Relaxed crystal structures

Ta2GaN (P63/mmc), relaxed in r2SCAN:
{"group": "P6_3/mmc", "cell": {"a": 2.954, "c": 14.41}, "sites": [["Ta", "4f", "1/3", "2/3", 0.5964], ["Ga", "2c", "1/3", "2/3", 0.25], ["N", "2a", 0, 0, 0]]}

HfO (Fm-3m), relaxed in r2SCAN:
{"group": "Fm-3m", "cell": {"a": 4.552}, "sites": [["Hf", "4a", 0, 0, 0], ["O", "4b", 0.5, 0.5, 0.5]]}

Sc2GaN (P63/mmc), relaxed in r2SCAN:
{"group": "P6_3/mmc", "cell": {"a": 3.223, "c": 13.987}, "sites": [["Sc", "4f", "1/3", "2/3", 0.5879], ["Ga", "2c", "1/3", "2/3", 0.25], ["N", "2a", 0, 0, 0]]}

Sc4GaN3 (P63/mmc), relaxed in r2SCAN:
{"group": "P6_3/mmc", "cell": {"a": 3.2, "c": 24.41}, "sites": [["Sc", "4f", "1/3", "2/3", 0.0518], ["Sc", "4e", 0, 0, 0.1556], ["Ga", "2c", "1/3", "2/3", 0.25], ["N", "2a", 0, 0, 0], ["N", "4f", "2/3", "1/3", 0.1082]]}

Sc5Ta2N5 (I4/mmm), relaxed in r2SCAN:
{"group": "I4/mmm", "cell": {"a": 3.234, "c": 29.338}, "sites": [["Sc", "2b", 0, 0, 0.5], ["Sc", "4e", 0, 0, 0.0747], ["Sc", "4e", 0, 0, 0.3507], ["Ta", "4e", 0, 0, 0.2247], ["N", "2a", 0, 0, 0], ["N", "4e", 0, 0, 0.4234], ["N", "4e", 0, 0, 0.1537]]}

Y5Ta2N5 (I4/mmm), relaxed in r2SCAN:
{"group": "I4/mmm", "cell": {"a": 3.487, "c": 30.59}, "sites": [["Y", "2b", 0, 0, 0.5], ["Y", "4e", 0, 0, 0.0784], ["Y", "4e", 0, 0, 0.3426], ["Ta", "4e", 0, 0, 0.2289], ["N", "2a", 0, 0, 0], ["N", "4e", 0, 0, 0.4198], ["N", "4e", 0, 0, 0.1611]]}

Lu5Ta2N5 (I4/mmm), relaxed in r2SCAN:
{"group": "I4/mmm", "cell": {"a": 3.381, "c": 30.052}, "sites": [["Lu", "2b", 0, 0, 0.5], ["Lu", "4e", 0, 0, 0.0773], ["Lu", "4e", 0, 0, 0.3451], ["Ta", "4e", 0, 0, 0.2275], ["N", "2a", 0, 0, 0], ["N", "4e", 0, 0, 0.4211], ["N", "4e", 0, 0, 0.1576]]}

Sc4TaN4 (P3m1), relaxed in r2SCAN:
{"group": "P3m1", "cell": {"a": 3.145, "c": 12.92}, "sites": [["Sc", "1a", 0, 0, 0], ["Sc", "1b", "1/3", "2/3", 0.1998], ["Sc", "1c", "2/3", "1/3", 0.4], ["Sc", "1a", 0, 0, 0.6002], ["Ta", "1b", "1/3", "2/3", 0.799], ["N", "1c", "2/3", "1/3", 0.0934], ["N", "1a", 0, 0, 0.2974], ["N", "1b", "1/3", "2/3", 0.5001], ["N", "1c", "2/3", "1/3", 0.703]]}

Sc7Ta2N7 (I4/mmm), relaxed in r2SCAN:
{"group": "I4/mmm", "cell": {"a": 3.219, "c": 38.38}, "sites": [["Sc", "2a", 0, 0, 0], ["Sc", "4e", 0, 0, 0.4423], ["Sc", "4e", 0, 0, 0.1153], ["Sc", "4e", 0, 0, 0.3273], ["Ta", "4e", 0, 0, 0.2306], ["N", "2b", 0, 0, 0.5], ["N", "4e", 0, 0, 0.0584], ["N", "4e", 0, 0, 0.383], ["N", "4e", 0, 0, 0.1761]]}

Sc7Ta2N7 (P4/nmm), relaxed in r2SCAN:
{"group": "P4/nmm", "origin": 2, "cell": {"a": 3.2, "c": 38.509}, "sites": [["Sc", "2c", 0.25, 0.25, 0.9709], ["Sc", "2c", 0.25, 0.25, 0.0872], ["Sc", "2c", 0.25, 0.25, 0.8547], ["Sc", "2c", 0.25, 0.25, 0.2033], ["Sc", "2c", 0.25, 0.25, 0.7388], ["Sc", "2c", 0.25, 0.25, 0.3188], ["Sc", "2c", 0.25, 0.25, 0.6237], ["Ta", "2c", 0.25, 0.25, 0.4343], ["Ta", "2c", 0.25, 0.25, 0.522], ["N", "2c", 0.25, 0.25, 0.0291], ["N", "2c", 0.25, 0.25, 0.9126], ["N", "2c", 0.25, 0.25, 0.1456], ["N", "2c", 0.25, 0.25, 0.7961], ["N", "2c", 0.25, 0.25, 0.2623], ["N", "2c", 0.25, 0.25, 0.6791], ["N", "2c", 0.25, 0.25, 0.3804]]}

Sc7Ta2N7 (R3m), relaxed in r2SCAN:
{"group": "R3m", "cell": {"a": 3.146, "c": 69.279}, "sites": [["Sc", "3a", 0, 0, 0], ["Sc", "3a", 0, 0, 0.3707], ["Sc", "3a", 0, 0, 0.7414], ["Sc", "3a", 0, 0, 0.1122], ["Sc", "3a", 0, 0, 0.4831], ["Sc", "3a", 0, 0, 0.854], ["Sc", "3a", 0, 0, 0.2247], ["Ta", "3a", 0, 0, 0.5953], ["Ta", "3a", 0, 0, 0.296], ["N", "3a", 0, 0, 0.6843], ["N", "3a", 0, 0, 0.0555], ["N", "3a", 0, 0, 0.4266], ["N", "3a", 0, 0, 0.7977], ["N", "3a", 0, 0, 0.1688], ["N", "3a", 0, 0, 0.5398], ["N", "3a", 0, 0, 0.9111]]}
